Relaxed structures: Pm-3m SrTiO3(110) on Pbam Bi2Al4O9(010)

2 cells of SrTiO3(110) on 1 of Bi2Al4O9(010), with [1-10] along [001]; the film is strained by +2.9% and −1.4% in the plane and −0.3% along its normal. The learned potential PET-MAD placed the film on the substrate, for up to three pairs of terminations. DFT then relaxed up to 6 Å on each side of the interface, with the rest of the substrate held and the rest of the film rigid, and the same atoms of each slab alone.

The interface (20 Al, 10 Bi, 87 O, 14 Sr and 14 Ti atoms), relaxed in r2SCAN+rVV10:
145
Lattice="5.6766 0 0 0 7.6954 0 0 0 56" pbc="T T F"
Bi 5.572 1.95 7.158
O 1.671 2.85 7.404
O 4.438 3.17 8.332
Al 2.818 2.617 8.689
O 0.07 0.734 8.915
O 2.887 0.828 8.978
Al 1.49 7.62 9.843
Al 4.265 7.638 9.852
O 2.351 3.442 10.16
O 2.864 6.432 10.221
O 0.027 6.534 10.305
Bi 0.128 2.687 11.046
Al 2.767 4.877 11.061
O 1.446 0.922 11.398
O 4.269 0.934 11.389
O 4.231 4.781 12.088
O 1.386 4.856 12.179
Bi 5.615 6.415 12.446
Al 2.868 1.151 12.473
O 2.83 2.782 13.099
O 0 2.746 13.234
O 2.838 0 13.788
Al 1.477 3.848 13.788
Al 4.199 3.848 13.788
O 0 4.949 14.342
O 2.838 4.905 14.494
Bi 0 1.285 15.126
Al 2.838 6.551 15.101
O 1.421 2.874 15.458
O 4.256 2.874 15.458
O 1.421 6.722 16.169
O 4.256 6.722 16.169
Al 2.838 2.703 16.526
Bi 0 5.132 16.502
O 2.838 1.058 17.133
O 0 1.102 17.285
Al 1.477 0 17.839
Al 4.199 0 17.839
O 2.838 3.848 17.839
O 0 6.594 18.393
O 2.838 6.638 18.545
Bi 0 2.563 19.176
Al 2.838 4.992 19.152
O 1.421 0.974 19.509
O 4.256 0.974 19.509
O 1.421 4.821 20.22
O 4.256 4.821 20.22
Al 2.838 1.145 20.577
Bi 0 6.411 20.553
O 2.838 2.79 21.184
O 0 2.746 21.335
O 2.838 0 21.89
Al 1.477 3.848 21.89
Al 4.199 3.848 21.89
O 5.662 4.94 22.472
O 2.84 4.905 22.59
Al 2.802 6.543 23.194
Bi 0.064 1.293 23.256
O 4.276 2.825 23.509
O 1.454 2.92 23.623
O 1.402 6.759 24.279
O 4.21 6.765 24.268
Al 2.92 2.809 24.656
Bi 5.563 5.011 24.653
O 5.629 1.155 25.408
O 2.79 1.242 25.484
O 3.416 4.183 25.636
Al 1.379 0.027 25.825
Al 4.155 0.042 25.817
O 2.747 6.826 26.714
O 5.544 6.847 26.663
Al 2.806 5.041 27.028
O 1.158 4.447 27.17
O 3.774 4.937 28.536
Bi 0.097 5.663 28.454
O 1.15 3.874 30.199
O 1.273 0.035 30.255
Sr 2.676 5.74 30.953
O 5.079 1.922 31.223
Sr 2.534 1.959 31.223
O 5.187 5.803 31.273
Ti 5.581 0.034 31.366
Ti 5.518 3.829 31.374
O 3.639 3.905 32.45
O 3.632 7.665 32.457
O 0.855 3.778 32.848
O 0.849 0.086 32.882
O 2.527 1.938 34.027
Ti 2.563 3.868 34.004
Ti 2.573 7.693 33.986
Sr 5.365 1.931 34.139
O 2.401 5.778 34.052
Sr 5.4 5.786 34.084
O 3.961 3.881 35.325
O 3.961 7.682 35.325
O 1.103 0.03 35.474
O 1.105 3.837 35.461
Ti 5.363 0.01 36.778
Sr 2.525 1.934 36.778
O 5.363 1.934 36.778
Ti 5.363 3.858 36.778
Sr 2.525 5.781 36.778
O 5.363 5.781 36.778
O 1.106 0.01 38.154
O 3.944 0.01 38.154
O 1.106 3.858 38.154
O 3.944 3.858 38.154
Ti 2.525 0.01 39.529
O 2.525 1.934 39.529
Sr 5.363 1.934 39.529
Ti 2.525 3.858 39.529
O 2.525 5.781 39.529
Sr 5.363 5.781 39.529
O 1.106 0.01 40.904
O 3.944 0.01 40.904
O 1.106 3.858 40.904
O 3.944 3.858 40.904
Ti 5.363 0.01 42.28
Sr 2.525 1.934 42.28
O 5.363 1.934 42.28
Ti 5.363 3.858 42.28
Sr 2.525 5.781 42.28
O 5.363 5.781 42.28
O 1.106 0.01 43.656
O 3.944 0.01 43.656
O 1.106 3.858 43.656
O 3.944 3.858 43.656
Ti 2.615 0.011 45.038
O 2.492 1.934 45.037
Sr 5.429 1.933 45.009
Ti 2.615 3.858 45.038
O 2.492 5.782 45.037
Sr 5.429 5.78 45.009
O 0.959 0.009 46.293
O 0.959 3.857 46.293
O 3.786 0.012 46.498
O 3.786 3.86 46.498
Sr 2.683 1.936 47.761
Sr 2.683 5.783 47.761
Ti 0.045 0.011 47.853
Ti 0.045 3.858 47.853
O 5.215 1.936 47.985
O 5.215 5.783 47.985
O 1.46 0.01 48.859
O 1.46 3.858 48.859

The strained slab of Pm-3m SrTiO3(110) alone (42 O, 14 Sr and 14 Ti atoms), relaxed in r2SCAN+rVV10:
70
Lattice="5.6766 0 0 0 7.6954 0 0 0 32" pbc="T T F"
O 1.393 0.002 6.689
O 1.393 3.849 6.689
O 5.17 1.925 7.576
O 5.17 5.773 7.577
Ti 5.658 0.001 7.7
Ti 5.658 3.849 7.7
Sr 2.623 1.925 7.751
Sr 2.623 5.773 7.751
O 3.728 0.001 8.999
O 3.728 3.849 8.999
O 0.902 0.002 9.26
O 0.902 3.849 9.26
Ti 2.584 0.002 10.48
O 2.453 1.925 10.485
Sr 5.394 1.925 10.523
Ti 2.584 3.849 10.48
O 2.452 5.773 10.485
Sr 5.394 5.773 10.523
O 3.944 0.001 11.819
O 3.944 3.849 11.819
O 1.092 0.001 11.912
O 1.092 3.849 11.912
Ti 5.37 0.001 13.242
Sr 2.531 1.925 13.242
O 5.37 1.925 13.242
Ti 5.37 3.849 13.242
Sr 2.531 5.773 13.242
O 5.37 5.773 13.242
O 1.112 0.001 14.618
O 3.95 0.001 14.618
O 1.112 3.849 14.618
O 3.95 3.849 14.618
Ti 2.531 0.001 15.993
O 2.531 1.925 15.993
Sr 5.37 1.925 15.993
Ti 2.531 3.849 15.993
O 2.531 5.773 15.993
Sr 5.37 5.773 15.993
O 1.112 0.001 17.369
O 3.95 0.001 17.369
O 1.112 3.849 17.369
O 3.95 3.849 17.369
Ti 5.37 0.001 18.744
Sr 2.531 1.925 18.744
O 5.37 1.925 18.744
Ti 5.37 3.849 18.744
Sr 2.531 5.773 18.744
O 5.37 5.773 18.744
O 1.112 0.001 20.12
O 3.95 0.001 20.12
O 1.112 3.849 20.12
O 3.95 3.849 20.12
Ti 2.621 0.002 21.503
O 2.498 1.925 21.502
Sr 5.436 1.924 21.474
Ti 2.621 3.849 21.503
O 2.498 5.773 21.502
Sr 5.436 5.771 21.474
O 0.965 0 22.758
O 0.965 3.848 22.758
O 3.792 0.003 22.962
O 3.792 3.851 22.962
Sr 2.689 1.927 24.225
Sr 2.689 5.775 24.225
Ti 0.051 0.002 24.318
Ti 0.051 3.849 24.318
O 5.222 1.927 24.45
O 5.222 5.775 24.45
O 1.467 0.001 25.323
O 1.467 3.849 25.323
